Relaxed crystal structures

VMnCo2Sb2 (P-4m2), relaxed in r2SCAN:
{"group": "P-4m2", "cell": {"a": 4.111, "c": 5.801}, "sites": [["V", "1a", 0, 0, 0], ["Mn", "1c", 0.5, 0.5, 0.5], ["Co", "2g", 0, 0.5, 0.2303], ["Sb", "1d", 0, 0, 0.5], ["Sb", "1b", 0.5, 0.5, 0]]}

MnCoGe (Pnma), relaxed in PBEsol:
{"group": "Pnma", "cell": {"a": 5.702, "b": 3.718, "c": 6.985}, "sites": [["Mn", "4c", 0.0331, 0.25, 0.1918], ["Co", "4c", 0.1578, 0.25, 0.5596], ["Ge", "4c", 0.7554, 0.25, 0.6205]]}

ScMn3Co4Sb4 (P-43m), relaxed in r2SCAN:
{"group": "P-43m", "cell": {"a": 5.941}, "sites": [["Sc", "1a", 0, 0, 0], ["Mn", "3c", 0, 0.5, 0.5], ["Co", "4e", 0.2553, 0.2553, 0.2553], ["Sb", "1b", 0.5, 0.5, 0.5], ["Sb", "3d", 0.5, 0, 0]]}

Co3Mn3Ge2Te4 (P-6m2), relaxed in r2SCAN:
{"group": "P-6m2", "cell": {"a": 4.086, "c": 17.306}, "sites": [["Mn", "2g", 0, 0, 0.08], ["Mn", "1d", "1/3", "2/3", 0.5], ["Co", "1e", "2/3", "1/3", 0], ["Co", "2g", 0, 0, 0.4292], ["Ge", "1c", "1/3", "2/3", 0], ["Ge", "1f", "2/3", "1/3", 0.5], ["Te", "2i", "2/3", "1/3", 0.1561], ["Te", "2h", "1/3", "2/3", 0.3484]]}

CoMn2GeTe2 (P63/mmc), relaxed in r2SCAN:
{"group": "P6_3/mmc", "cell": {"a": 4.098, "c": 17.441}, "sites": [["Mn", "4e", 0, 0, 0.6706], ["Co", "2c", "1/3", "2/3", 0.25], ["Ge", "2d", "1/3", "2/3", 0.75], ["Te", "4f", "2/3", "1/3", 0.5956]]}

Mn3Co3Sb4Te2 (P-3m1), relaxed in r2SCAN:
{"group": "P-3m1", "cell": {"a": 4.101, "c": 16.766}, "sites": [["Mn", "1a", 0, 0, 0], ["Mn", "2c", 0, 0, 0.1941], ["Co", "2c", 0, 0, 0.3544], ["Co", "1b", 0, 0, 0.5], ["Te", "2d", "1/3", "2/3", 0.0986], ["Sb", "2d", "2/3", "1/3", 0.288], ["Sb", "2d", "1/3", "2/3", 0.4244]]}

Co3Mn3Ge2Te4 (P-6m2), relaxed in PBEsol:
{"group": "P-6m2", "cell": {"a": 3.951, "c": 16.201}, "sites": [["Mn", "2g", 0, 0, 0.0775], ["Mn", "1d", "1/3", "2/3", 0.5], ["Co", "1e", "2/3", "1/3", 0], ["Co", "2g", 0, 0, 0.4225], ["Ge", "1c", "1/3", "2/3", 0], ["Ge", "1f", "2/3", "1/3", 0.5], ["Te", "2i", "2/3", "1/3", 0.1591], ["Te", "2h", "1/3", "2/3", 0.3432]]}

HfMn2Co3Sb3 (Imm2), relaxed in r2SCAN:
{"group": "Imm2", "cell": {"a": 4.197, "b": 12.591, "c": 5.939}, "sites": [["Hf", "2a", 0, 0, 0], ["Mn", "4d", 0, 0.3348, 0.0043], ["Co", "2b", 0, 0.5, 0.2517], ["Co", "4d", 0, 0.1665, 0.2506], ["Sb", "2a", 0, 0, 0.4983], ["Sb", "4d", 0, 0.3302, 0.5038]]}

HfTaMn3Co5Sb5 (Imm2), relaxed in r2SCAN:
{"group": "Imm2", "cell": {"a": 4.187, "b": 4.191, "c": 29.529}, "sites": [["Hf", "2a", 0, 0, 0.399], ["Ta", "2a", 0, 0, 0.5999], ["Mn", "2a", 0, 0, -0.0004], ["Mn", "2a", 0, 0, 0.1987], ["Mn", "2a", 0, 0, 0.7988], ["Co", "2b", 0, 0.5, 0.0532], ["Co", "2b", 0, 0.5, 0.6463], ["Co", "2b", 0, 0.5, 0.249], ["Co", "2b", 0, 0.5, 0.8483], ["Co", "2b", 0, 0.5, 0.4493], ["Sb", "2a", 0, 0, 0.5006], ["Sb", "2a", 0, 0, 0.0998], ["Sb", "2a", 0, 0, 0.6998], ["Sb", "2a", 0, 0, 0.2968], ["Sb", "2a", 0, 0, 0.8989]]}

HfTaMn3Co5Sb5 (R3m), relaxed in r2SCAN:
{"group": "R3m", "cell": {"a": 4.174, "c": 51.186}, "sites": [["Ta", "3a", 0, 0, 0], ["Hf", "3a", 0, 0, 0.4018], ["Mn", "3a", 0, 0, 0.2009], ["Mn", "3a", 0, 0, 0.5987], ["Mn", "3a", 0, 0, 0.8021], ["Co", "3a", 0, 0, 0.0494], ["Co", "3a", 0, 0, 0.2495], ["Co", "3a", 0, 0, 0.4514], ["Co", "3a", 0, 0, 0.6517], ["Co", "3a", 0, 0, 0.8511], ["Sb", "3a", 0, 0, 0.1033], ["Sb", "3a", 0, 0, 0.2983], ["Sb", "3a", 0, 0, 0.5018], ["Sb", "3a", 0, 0, 0.7005], ["Sb", "3a", 0, 0, 0.9005]]}
